Relaxed structures: Pbcn CaNb2O6(100) on P63/mmc WSe2(0001)

2 cells of CaNb2O6(100) on 6 of WSe2(0001), with [010] along [1-100]; the film is strained by −0.4% and −4.9% in the plane and +2.8% along its normal. The learned potential PET-MAD placed the film on the substrate, for up to three pairs of terminations. DFT then relaxed up to 6 Å on each side of the interface, with the rest of the substrate held and the rest of the film rigid, and the same atoms of each slab alone.

The strained slab of Pbcn CaNb2O6(100) alone (12 Ca, 24 Nb and 72 O atoms), relaxed in r2SCAN+rVV10:
108
Lattice="0 5.7146 0 -9.8979 0 0 0 0 35.84" pbc="T T F"
Ca -8.156 3.394 6.806
Ca -3.207 3.394 6.806
O -7.321 5.241 7.586
O -2.372 5.241 7.586
O -9.245 1.542 7.837
O -4.297 1.542 7.837
O -9.833 4.177 7.845
O -4.884 4.177 7.845
O -6.825 2.24 7.962
O -1.876 2.24 7.962
Nb -7.866 0.683 8.824
Nb -2.917 0.683 8.824
Nb -5.38 2.909 9.003
Nb -0.431 2.909 9.003
O -6.255 1.067 10.079
O -1.306 1.067 10.079
O -8.726 2.533 10.148
O -3.777 2.533 10.148
O -8.721 5.416 10.292
O -3.772 5.416 10.292
O -6.259 3.967 10.36
O -1.31 3.967 10.36
Nb -5.374 0.108 11.515
Nb -0.425 0.108 11.515
Nb -7.859 3.593 11.531
Nb -2.91 3.593 11.531
O -9.288 4.328 12.541
O -4.339 4.328 12.541
O -6.813 5.094 12.543
O -1.864 5.094 12.543
O -9.782 1.337 12.694
O -4.833 1.337 12.694
O -7.306 2.372 12.697
O -2.357 2.372 12.697
Ca -8.099 0.547 14.069
Ca -3.15 0.547 14.069
Ca -5.619 3.16 14.07
Ca -0.67 3.16 14.07
O -6.413 1.337 15.445
O -1.464 1.337 15.445
O -8.888 2.366 15.451
O -3.939 2.366 15.451
O -6.904 4.328 15.596
O -1.955 4.328 15.596
O -9.38 5.09 15.596
O -4.431 5.09 15.596
Nb -5.869 0.104 16.614
Nb -0.92 0.104 16.614
Nb -8.341 3.602 16.616
Nb -3.393 3.602 16.616
O -5.022 3.97 17.797
O -0.073 3.97 17.797
O -7.5 5.452 17.793
O -2.551 5.452 17.793
O -5.023 1.111 18.042
O -0.074 1.111 18.042
O -7.496 2.595 18.042
O -2.547 2.595 18.042
Nb -8.344 0.744 19.223
Nb -3.395 0.744 19.223
Nb -5.867 2.961 19.223
Nb -0.918 2.961 19.223
O -6.903 1.47 20.239
O -1.954 1.47 20.239
O -9.377 2.236 20.24
O -4.428 2.236 20.24
O -6.412 4.195 20.391
O -1.463 4.195 20.391
O -8.886 5.225 20.391
O -3.938 5.225 20.391
Ca -5.621 0.301 21.768
Ca -0.672 0.301 21.768
Ca -8.094 3.406 21.768
Ca -3.145 3.406 21.768
O -9.778 4.192 23.145
O -4.829 4.192 23.145
O -7.305 5.232 23.14
O -2.356 5.232 23.14
O -9.295 1.468 23.301
O -4.346 1.468 23.301
O -6.82 2.243 23.302
O -1.871 2.243 23.302
Nb -7.852 0.744 24.321
Nb -2.903 0.744 24.321
Nb -5.386 2.968 24.308
Nb -0.437 2.968 24.308
O -8.73 2.594 25.485
O -3.781 2.594 25.485
O -6.247 1.152 25.55
O -1.298 1.152 25.55
O -6.247 4.035 25.688
O -1.298 4.035 25.688
O -8.723 5.5 25.759
O -3.774 5.5 25.759
Nb -7.852 3.653 26.837
Nb -2.903 3.653 26.837
Nb -5.399 0.16 27.012
Nb -0.45 0.16 27.012
O -9.311 4.314 27.859
O -4.362 4.314 27.859
O -7.364 2.397 28.009
O -2.415 2.397 28.009
O -6.779 5.029 27.997
O -1.83 5.029 27.997
O -9.808 1.318 28.25
O -4.859 1.318 28.25
Ca -5.676 3.168 29.047
Ca -0.727 3.168 29.047
